Relaxed surfaces of CmNi2GeP (I4mm)

Miller indices refer to the conventional cell with roughly a = 4.0 Å, c = 9.7 Å. A slab's termination, or an adsorbate's site, needn't be the most stable one. Unless it was free, the lattice is the bulk crystal's, which may come from another functional.

A (001) slab (Cm2Ge2Ni4P2, net moment 0.3 μB), relaxed in RPBE with the first 6 atoms held:
10
Lattice="4.038 0 0 0 4.038 0 0 0 23.7736" pbc="T T F"
Ge 2.019 2.019 6.404
Ni 2.019 0 7.687
Ni 0 2.019 7.687
P 0 0 8.762
Cm 2.019 2.019 10.014
Ge 0 0 11.26
Ni 2.019 0 12.556
Ni 0 2.019 12.556
P 2.019 2.019 13.776
Cm 0 0 14.641

A (001) slab (Cm2Ge2Ni4P2, net moment 0.3 μB), relaxed in RPBE with the first 6 atoms held:
10
Lattice="4.038 0 0 0 4.038 0 0 0 23.7736" pbc="T T F"
Cm 0 0 6.635
P 2.019 2.019 7.501
Ni 2.019 0 8.721
Ni 0 2.019 8.721
Ge 0 0 10.014
Cm 2.019 2.019 11.26
P 0 0 12.582
Ni 2.019 0 13.628
Ni 0 2.019 13.628
Ge 2.019 2.019 14.908

A (001) slab with C added as an adsorbate (CCm4Ge4Ni8P4, net moment 0.7 μB), relaxed in RPBE with the first 12 atoms held:
21
Lattice="4.038 4.038 0 -4.038 4.038 0 0 0 23.7736" pbc="T T F"
Ge -2.019 2.019 6.404
Ge 2.019 2.019 6.404
Ni 0 2.019 7.687
Ni -2.019 4.038 7.687
Ni 2.019 4.038 7.687
Ni 0 6.057 7.687
P 0 0 8.762
P 0 4.038 8.762
Cm -2.019 2.019 10.014
Cm 2.019 2.019 10.014
Ge 0 0 11.26
Ge 0 4.038 11.26
Ni 0.043 6.057 12.505
Ni 0.01 2.019 12.59
Ni -2.02 4.023 12.554
Ni 2.018 4.052 12.554
P -2.014 6.057 13.616
P -2.002 2.019 13.806
Cm -0.089 4.153 14.811
Cm -0.089 7.961 14.811
C -1.554 6.057 15.335

A (001) slab with C added as an adsorbate (CCm4Ge4Ni8P4, net moment 0.6 μB), relaxed in RPBE with the first 12 atoms held:
21
Lattice="4.038 4.038 0 -4.038 4.038 0 0 0 23.7736" pbc="T T F"
Ge -2.019 2.019 6.404
Ge 2.019 2.019 6.404
Ni 0 2.019 7.687
Ni -2.019 4.038 7.687
Ni 2.019 4.038 7.687
Ni 0 6.057 7.687
P 0 0 8.762
P 0 4.038 8.762
Cm -2.019 2.019 10.014
Cm 2.019 2.019 10.014
Ge 0 0 11.26
Ge 0 4.038 11.26
Ni -0.025 2.025 12.529
Ni -2.013 4.013 12.529
Ni 2.01 4.037 12.573
Ni -0.001 6.048 12.573
P 2.024 2.024 13.622
P 2.011 6.049 13.806
Cm 0.101 0.101 14.819
Cm -0.025 4.013 14.811
C 1.803 1.803 15.359

A (001) slab with C added as an adsorbate (CCm4Ge4Ni8P4, net moment 0.5 μB), relaxed in RPBE with the first 12 atoms held:
21
Lattice="4.038 4.038 0 -4.038 4.038 0 0 0 23.7736" pbc="T T F"
Ge -2.019 2.019 6.404
Ge 2.019 2.019 6.404
Ni 0 2.019 7.687
Ni -2.019 4.038 7.687
Ni 2.019 4.038 7.687
Ni 0 6.057 7.687
P 0 0 8.762
P 0 4.038 8.762
Cm -2.019 2.019 10.014
Cm 2.019 2.019 10.014
Ge 0 0 11.26
Ge 0 4.038 11.26
Ni -0.011 2.019 12.552
Ni -2.019 4.027 12.552
Ni 2.019 4.049 12.552
Ni 0.011 6.057 12.552
P 2.019 2.019 13.622
P -2.019 2.019 13.812
Cm 0 0 14.816
Cm 0 4.038 14.816
C 2.019 2.019 15.378

A (001) slab with CH3 added as an adsorbate (CCm4Ge4H3Ni8P4, net moment 0.8 μB), relaxed in RPBE with the first 12 atoms held:
24
Lattice="4.038 4.038 0 -4.038 4.038 0 0 0 23.7736" pbc="T T F"
Cm 0 0 6.635
Cm 0 4.038 6.635
P -2.019 2.019 7.501
P 2.019 2.019 7.501
Ni 0 2.019 8.721
Ni -2.019 4.038 8.721
Ni 2.019 4.038 8.721
Ni 0 6.057 8.721
Ge 0 0 10.014
Ge 0 4.038 10.014
Cm -2.019 2.019 11.26
Cm 2.019 2.019 11.26
P -4.037 4.037 12.56
P -0.001 4.038 12.56
Ni 0.056 2.018 13.63
Ni 2.019 3.982 13.629
Ni -2.019 4.094 13.634
Ni -0.056 6.056 13.632
Ge 2.02 6.054 14.809
Ge 2.017 2.023 15.05
C 2.009 2.042 17.054
H 1.182 2.671 17.405
H -2.16 5.055 17.425
H -1.075 6.486 17.415

A (001) slab with CH3 added as an adsorbate (CCm4Ge4H3Ni8P4), relaxed in RPBE with the first 12 atoms held:
24
Lattice="4.038 4.038 0 -4.038 4.038 0 0 0 23.7736" pbc="T T F"
Ge -2.019 2.019 6.404
Ge 2.019 2.019 6.404
Ni 0 2.019 7.687
Ni -2.019 4.038 7.687
Ni 2.019 4.038 7.687
Ni 0 6.057 7.687
P 0 0 8.762
P 0 4.038 8.762
Cm -2.019 2.019 10.014
Cm 2.019 2.019 10.014
Ge 0 0 11.26
Ge 0 4.038 11.26
Ni 0.005 2.019 12.541
Ni 0.003 6.057 12.541
Ni -2.019 4.038 12.556
Ni 2.019 4.038 12.556
P -1.951 2.019 13.737
P 1.961 2.019 13.739
Cm 0.01 4.243 14.736
Cm 0.01 7.871 14.736
C 0.08 6.057 16.796
H 0.649 5.201 17.228
H 0.649 6.913 17.228
H -0.889 6.057 17.331
